Relaxed surfaces of IrNi2PtO8 (Cmm2)

Miller indices refer to the conventional cell with roughly a = 6.2 Å, b = 6.3 Å, c = 6.1 Å. A slab's termination, or an adsorbate's site, needn't be the most stable one. Unless it was free, the lattice is the bulk crystal's, which may come from another functional.

A (010) slab (6 Ir, 12 Ni, 48 O and 6 Pt atoms), relaxed in RPBE:
72
Lattice="6.3468 0 0 0 12.3807 0 0 0 23.2042" pbc="T T F"
O 0 4.689 7.145
O 0 10.879 7.145
O 0 1.55 7.163
O 0 7.74 7.163
O 1.957 3.189 8.106
O 4.389 3.189 8.106
O 1.957 9.379 8.106
O 4.389 9.379 8.106
Ir 0 0.014 8.32
O 1.94 0.007 8.307
O 4.407 0.007 8.307
Ni 0 3.145 8.33
Ir 0 6.204 8.32
O 1.94 6.197 8.307
O 4.407 6.197 8.307
Ni 0 9.336 8.33
Pt 3.173 1.636 8.377
Pt 3.173 7.826 8.377
Ni 3.173 4.652 8.467
Ni 3.173 10.843 8.467
O 0 1.613 9.573
O 0 4.643 9.557
O 0 7.804 9.573
O 0 10.834 9.557
O 3.173 1.565 10.406
O 3.173 4.637 10.371
O 3.173 7.756 10.406
O 3.173 10.828 10.371
Pt 0 1.609 11.602
Ni 3.173 3.124 11.602
O 1.244 3.165 11.602
O 5.103 3.165 11.602
Ni 0 4.644 11.602
O 1.25 6.181 11.602
Ir 3.173 6.159 11.602
O 5.097 6.181 11.602
Pt 0 7.799 11.602
Ni 3.173 9.315 11.602
O 1.244 9.355 11.602
O 5.103 9.355 11.602
Ni 0 10.834 11.602
Ir 3.173 12.35 11.602
O 1.25 12.371 11.602
O 5.097 12.371 11.602
O 3.173 1.565 12.798
O 3.173 4.637 12.833
O 3.173 7.756 12.798
O 3.173 10.828 12.833
O 0 1.613 13.631
O 0 4.643 13.647
O 0 7.804 13.631
O 0 10.834 13.647
Ni 3.173 4.652 14.737
Ni 3.173 10.843 14.737
Pt 3.173 1.636 14.827
Pt 3.173 7.826 14.827
Ir 0 0.014 14.884
O 1.94 0.007 14.897
O 4.407 0.007 14.897
Ni 0 3.145 14.874
Ir 0 6.204 14.884
O 1.94 6.197 14.897
O 4.407 6.197 14.897
Ni 0 9.336 14.874
O 1.957 3.189 15.098
O 4.389 3.189 15.098
O 1.957 9.379 15.098
O 4.389 9.379 15.098
O 0 1.55 16.041
O 0 7.74 16.041
O 0 4.689 16.059
O 0 10.879 16.059

A (010) slab with OH added as an adsorbate (1 H, 6 Ir, 12 Ni, 49 O and 6 Pt atoms, net moment 0.9 μB), relaxed in RPBE with the first 44 atoms held:
74
Lattice="6.3468 0 0 0 12.3807 0 0 0 23.2042" pbc="T T F"
O 0 1.55 5.913
O 0 4.689 5.895
O 0 7.74 5.913
O 0 10.879 5.895
O 1.957 3.189 6.856
O 4.389 3.189 6.856
O 1.957 9.379 6.856
O 4.389 9.379 6.856
Ir 0 0.014 7.07
O 1.94 0.007 7.057
O 4.407 0.007 7.057
Pt 3.173 1.636 7.127
Ni 0 3.145 7.08
Ir 0 6.204 7.07
O 1.94 6.197 7.057
O 4.407 6.197 7.057
Pt 3.173 7.826 7.127
Ni 0 9.336 7.08
Ni 3.173 4.652 7.217
Ni 3.173 10.843 7.217
O 0 1.613 8.323
O 0 4.643 8.307
O 0 7.804 8.323
O 0 10.834 8.307
O 3.173 4.637 9.121
O 3.173 10.828 9.121
O 3.173 1.565 9.156
O 3.173 7.756 9.156
Pt 0 1.609 10.352
Ni 3.173 3.124 10.352
O 1.244 3.165 10.352
O 5.103 3.165 10.352
Ni 0 4.644 10.352
O 1.25 6.181 10.352
Ir 3.173 6.159 10.352
O 5.097 6.181 10.352
Pt 0 7.799 10.352
Ni 3.173 9.315 10.352
O 1.244 9.355 10.352
O 5.103 9.355 10.352
Ni 0 10.834 10.352
Ir 3.173 12.35 10.352
O 1.25 12.371 10.352
O 5.097 12.371 10.352
O 3.173 7.755 11.549
O 3.173 1.57 11.578
O 3.173 4.647 11.567
O 3.173 10.81 11.569
O 0 1.594 12.367
O 0 4.632 12.382
O 0 7.79 12.381
O 0 10.803 12.385
Ni 3.173 4.629 13.454
Ni 3.173 10.808 13.473
Pt 3.173 1.59 13.627
Ni 0 3.12 13.597
Ir 0 6.184 13.628
O 1.938 6.179 13.638
O 4.409 6.179 13.638
Pt 3.173 7.804 13.579
Ni 0 9.312 13.623
O 1.932 12.345 13.575
O 4.415 12.345 13.575
Ir 0 12.365 13.614
O 1.955 3.183 13.774
O 4.392 3.183 13.774
O 1.957 9.357 13.853
O 4.39 9.357 13.853
O 0 1.524 14.763
O 0 4.662 14.795
O 0 7.716 14.791
O 0 10.864 14.797
O 3.173 1.403 15.585
H 3.173 2.304 15.963

A (010) slab with O2H added as an adsorbate (1 H, 6 Ir, 12 Ni, 50 O and 6 Pt atoms, net moment 0.3 μB), relaxed in RPBE with the first 44 atoms held:
75
Lattice="6.3468 0 0 0 12.3807 0 0 0 23.2042" pbc="T T F"
O 0 1.55 5.913
O 0 4.689 5.895
O 0 7.74 5.913
O 0 10.879 5.895
O 1.957 3.189 6.856
O 4.389 3.189 6.856
O 1.957 9.379 6.856
O 4.389 9.379 6.856
Ir 0 0.014 7.07
O 1.94 0.007 7.057
O 4.407 0.007 7.057
Pt 3.173 1.636 7.127
Ni 0 3.145 7.08
Ir 0 6.204 7.07
O 1.94 6.197 7.057
O 4.407 6.197 7.057
Pt 3.173 7.826 7.127
Ni 0 9.336 7.08
Ni 3.173 4.652 7.217
Ni 3.173 10.843 7.217
O 0 1.613 8.323
O 0 4.643 8.307
O 0 7.804 8.323
O 0 10.834 8.307
O 3.173 4.637 9.121
O 3.173 10.828 9.121
O 3.173 1.565 9.156
O 3.173 7.756 9.156
Pt 0 1.609 10.352
Ni 3.173 3.124 10.352
O 1.244 3.165 10.352
O 5.103 3.165 10.352
Ni 0 4.644 10.352
O 1.25 6.181 10.352
Ir 3.173 6.159 10.352
O 5.097 6.181 10.352
Pt 0 7.799 10.352
Ni 3.173 9.315 10.352
O 1.244 9.355 10.352
O 5.103 9.355 10.352
Ni 0 10.834 10.352
Ir 3.173 12.35 10.352
O 1.25 12.371 10.352
O 5.097 12.371 10.352
O 3.173 1.565 11.544
O 3.172 4.633 11.577
O 3.17 7.767 11.57
O 3.168 10.837 11.571
O 0.01 1.607 12.378
O 0.016 4.603 12.365
O 0.011 7.768 12.388
O 0.011 10.823 12.381
Ni 3.181 4.644 13.465
Ni 3.177 10.843 13.465
Ir 0.007 0.016 13.627
O 1.944 0.005 13.638
O 4.419 0.007 13.628
Pt 3.182 1.629 13.572
Ni 0.011 3.11 13.619
Ir 0.005 6.132 13.592
O 4.429 6.17 13.634
Ni 0.007 9.374 13.603
O 1.935 6.179 13.667
Pt 3.186 7.81 13.658
O 1.965 3.174 13.843
O 4.402 3.174 13.834
O 1.957 9.405 13.83
O 4.397 9.419 13.779
O 0.005 1.546 14.792
O 0.007 4.644 14.783
O 0.005 10.882 14.798
O 6.266 7.805 14.854
H 0.664 7.823 15.499
O 3.34 7.757 15.767
O 2.271 7.752 16.456
